Relaxed structures: I4/mmm Ba4Sb2O(001) on R-3c Al2O3(11-23)

3 cells of Ba4Sb2O(001) on 2 of Al2O3(11-23), with [010] along [01-1-1]; the film is strained by +1.8% and −3.7% in the plane and +0.8% along its normal. The learned potential PET-MAD placed the film on the substrate, for up to three pairs of terminations. DFT then relaxed up to 6 Å on each side of the interface, with the rest of the substrate held and the rest of the film rigid, and the same atoms of each slab alone.

The interface (64 Al, 36 Ba, 105 O and 18 Sb atoms), relaxed in r2SCAN+rVV10:
223
Lattice="5.1145 0 0 -0.7048 15.8492 0 0 0 56" pbc="T T F"
Al 4.416 0.338 6.739
O 2.74 0.616 6.748
Al 1.506 8.262 6.739
O -0.17 8.541 6.748
O 3.431 3.357 6.908
O 4.097 5.739 6.933
O 0.522 11.281 6.908
O 1.187 13.664 6.933
O 1.076 3.881 7.019
O 3.28 11.805 7.019
Al 2.481 4.957 7.093
Al -0.429 12.882 7.093
O 0.41 1.463 7.246
Al 2.046 2.3 7.233
O 1.599 6.601 7.165
O 2.614 9.388 7.246
Al 4.251 10.224 7.233
O 3.804 14.526 7.165
Al 4.71 4.222 7.924
Al 4.776 6.993 7.947
Al 1.8 12.147 7.924
Al 1.866 14.917 7.947
O 2.776 4.918 8.917
O -0.134 12.842 8.917
Al 0.255 1.388 9.106
O 2.009 2.165 9.075
O 3.492 7.645 9.055
Al 2.459 9.313 9.106
O 4.213 10.089 9.075
O 0.582 15.57 9.055
O 3.901 0.231 9.179
O 0.283 5.72 9.221
O 0.991 8.155 9.179
O 2.488 13.644 9.221
Al 2.025 6.515 9.299
Al 4.23 14.44 9.299
O 4.568 3.009 9.393
O 1.658 10.933 9.393
Al 2.791 3.528 10.062
Al -0.119 11.452 10.062
Al 2.469 0.737 10.291
Al 4.674 8.662 10.291
O 0.639 1.24 10.955
O 2.844 9.165 10.955
O 1.324 4.016 11.113
Al 0.209 5.634 11.114
O 1.999 6.443 11.113
O 3.529 11.941 11.113
Al 2.414 13.559 11.114
O 4.204 14.368 11.113
O 3.206 2.07 11.347
Al -0.119 2.879 11.346
O 3.881 4.497 11.347
O 0.296 9.994 11.347
Al 2.086 10.804 11.346
O 0.971 12.421 11.347
O 4.556 7.27 11.516
O 1.647 15.195 11.516
Al 2.766 7.768 12.154
Al -0.143 15.693 12.154
Al 2.439 5.013 12.387
Al -0.471 12.938 12.387
O 0.649 5.512 13.025
O 2.853 13.436 13.025
O 4.233 0.361 13.194
Al 3.119 1.978 13.194
O 4.909 2.788 13.194
O 1.324 8.285 13.194
Al 0.209 9.903 13.194
O 1.999 10.712 13.194
O 1.676 0.841 13.428
O 3.206 6.339 13.428
Al -0.119 7.148 13.427
O 3.881 8.766 13.428
O 0.296 14.263 13.428
Al 2.086 15.073 13.427
O 2.352 3.615 13.597
O 4.556 11.539 13.597
Al 0.561 4.113 14.235
Al 2.766 12.037 14.235
Al 0.234 1.358 14.467
Al 2.439 9.283 14.467
O 3.558 1.856 15.105
O 0.649 9.781 15.105
O 4.233 4.63 15.274
Al 3.119 6.247 15.275
O -0.206 7.057 15.274
O 1.324 12.554 15.274
Al 0.209 14.172 15.275
O 1.999 14.981 15.274
O 1.001 2.683 15.508
Al 2.791 3.493 15.508
O 1.676 5.11 15.508
O 3.206 10.608 15.508
Al -0.119 11.417 15.508
O 3.881 13.035 15.508
O 2.351 7.884 15.677
O -0.558 15.808 15.677
Al 3.471 0.457 16.315
Al 0.561 8.382 16.315
Al 0.234 5.627 16.548
Al 2.439 13.552 16.548
O 3.558 6.125 17.186
O 0.649 14.05 17.186
O 2.029 0.974 17.355
Al 0.914 2.592 17.356
O 2.704 3.401 17.355
O 4.234 8.899 17.355
Al 3.119 10.516 17.356
O -0.206 11.326 17.355
O 4.59 1.443 17.608
O 1.013 6.948 17.564
Al 2.805 7.771 17.593
O 1.678 9.387 17.574
O 3.217 14.87 17.59
Al -0.114 15.691 17.634
O 0.157 4.22 17.753
O 2.357 12.159 17.766
Al 3.479 4.718 18.385
Al 0.545 12.662 18.421
Al 0.225 9.891 18.609
Al 3.13 1.936 18.659
O 1.368 2.453 19.331
O 3.552 10.391 19.296
O 2.039 5.237 19.422
Al 0.958 6.845 19.379
O 2.722 7.691 19.43
Al 3.125 14.771 19.413
O 4.219 13.187 19.493
O -0.228 15.595 19.538
O 3.928 3.28 19.639
O 4.611 5.72 19.641
Al 0.596 4.099 19.678
O 0.981 11.207 19.651
Al 2.772 12.027 19.655
O 1.673 13.664 19.684
O 0.177 8.485 19.753
O 3.087 0.524 19.862
Al 3.433 9.058 20.58
Al 1.248 1.123 20.674
Al 3.218 6.254 20.716
Al 0.278 14.182 20.816
O 1.4 6.775 21.303
Al 3.827 3.221 21.443
O 2.611 11.898 21.443
O 0.376 4.086 21.548
Al 0.543 8.36 21.536
Al 0.974 11.077 21.495
O 4.9 1.575 21.667
O 3.991 7.564 21.695
O 1.99 9.422 21.654
O 3.629 14.588 21.695
Al 3.491 0.425 21.752
O 2.502 2.038 21.812
O 1.089 15.476 21.838
O 2.978 4.806 21.911
O -0.397 9.916 21.855
O 0.197 12.699 21.996
Al 1.314 5.358 22.362
Al 3.589 12.863 22.465
Ba 1.129 2.623 23.862
Ba 3.296 8.699 23.896
Ba 0.648 14.508 24.282
Sb 0.81 6.222 24.766
Sb 3.185 12.139 25.052
Sb 3.735 0.971 25.301
Ba 3.649 3.962 27.413
Ba 0.712 11.855 27.706
Ba 1.195 1.271 27.94
Ba 3.383 9.265 27.872
Ba 3.162 14.491 27.862
Ba 0.965 6.514 28.057
O 1.083 3.876 28.196
O 0.606 14.384 28.221
O 0.831 9.192 28.256
Sb 3.748 1.245 30.272
Sb 3.513 6.528 30.272
Sb 3.278 11.811 30.272
Ba 1.074 3.886 30.88
Ba 0.839 9.169 30.88
Ba 0.604 14.452 30.88
Ba 3.749 1.245 33.785
Ba 3.514 6.528 33.785
Ba 3.279 11.811 33.785
Sb 1.074 3.887 34.393
Sb 0.839 9.17 34.393
Sb 0.604 14.453 34.393
Ba 1.191 1.245 36.927
O 3.748 1.245 36.927
Ba 3.631 3.886 36.927
Ba 0.956 6.528 36.927
O 3.513 6.528 36.927
Ba 3.396 9.169 36.927
Ba 0.721 11.811 36.927
O 3.278 11.811 36.927
Ba 3.161 14.452 36.927
Sb 1.073 3.886 39.46
Sb 0.838 9.169 39.46
Sb 0.603 14.452 39.46
Ba 3.748 1.245 40.068
Ba 3.513 6.528 40.068
Ba 3.279 11.811 40.068
Ba 1.074 3.886 42.974
Ba 0.839 9.169 42.974
Ba 0.604 14.453 42.974
Sb 3.748 1.245 43.582
Sb 3.513 6.528 43.582
Sb 3.278 11.811 43.582
Ba 3.628 3.889 46.216
Ba 3.393 9.172 46.216
Ba 3.158 14.455 46.216
Ba 1.19 1.248 46.266
Ba 0.955 6.531 46.266
Ba 0.72 11.814 46.266
O 1.074 3.889 46.621
O 0.839 9.172 46.621
O 0.604 14.455 46.621
Sb 3.746 1.247 48.682
Sb 3.511 6.53 48.682
Sb 3.276 11.813 48.682
Ba 1.07 3.89 49.26
Ba 0.835 9.173 49.26
Ba 0.6 14.456 49.26

The strained slab of I4/mmm Ba4Sb2O(001) alone (36 Ba, 9 O and 18 Sb atoms), relaxed in r2SCAN+rVV10:
63
Lattice="5.1145 0 0 -0.7048 15.8492 0 0 0 38.4" pbc="T T F"
Ba 1.062 3.886 6.884
Ba 0.827 9.169 6.884
Ba 0.592 14.452 6.884
Sb 3.737 1.244 7.427
Sb 3.502 6.527 7.427
Sb 3.267 11.81 7.427
O 1.063 3.886 9.51
O 0.828 9.169 9.51
O 0.593 14.452 9.51
Ba 1.18 1.244 9.85
Ba 0.945 6.527 9.85
Ba 0.71 11.81 9.85
Ba 3.619 3.885 9.899
Ba 3.385 9.169 9.899
Ba 3.15 14.452 9.899
Sb 3.737 1.243 12.541
Sb 3.503 6.526 12.541
Sb 3.268 11.809 12.541
Ba 1.063 3.884 13.149
Ba 0.829 9.167 13.149
Ba 0.594 14.45 13.149
Ba 3.738 1.243 16.054
Ba 3.503 6.526 16.054
Ba 3.268 11.809 16.054
Sb 1.063 3.885 16.662
Sb 0.828 9.168 16.662
Sb 0.594 14.451 16.662
Ba 1.181 1.243 19.196
O 3.738 1.243 19.196
Ba 3.62 3.884 19.196
Ba 0.946 6.526 19.196
O 3.503 6.526 19.196
Ba 3.385 9.167 19.196
Ba 0.711 11.809 19.196
O 3.268 11.809 19.196
Ba 3.15 14.45 19.196
Sb 1.063 3.884 21.729
Sb 0.828 9.167 21.729
Sb 0.593 14.45 21.729
Ba 3.738 1.243 22.337
Ba 3.503 6.526 22.337
Ba 3.268 11.809 22.337
Ba 1.064 3.885 25.242
Ba 0.829 9.168 25.242
Ba 0.594 14.451 25.242
Sb 3.738 1.243 25.85
Sb 3.503 6.526 25.85
Sb 3.268 11.809 25.85
Ba 1.179 1.246 28.535
Ba 3.618 3.887 28.484
Ba 0.945 6.529 28.535
Ba 3.383 9.17 28.484
Ba 0.71 11.812 28.535
Ba 3.148 14.453 28.484
O 1.064 3.887 28.889
O 0.829 9.17 28.889
O 0.594 14.454 28.889
Sb 3.736 1.245 30.951
Sb 3.501 6.528 30.951
Sb 3.266 11.811 30.951
Ba 1.06 3.888 31.529
Ba 0.825 9.171 31.529
Ba 0.59 14.454 31.529
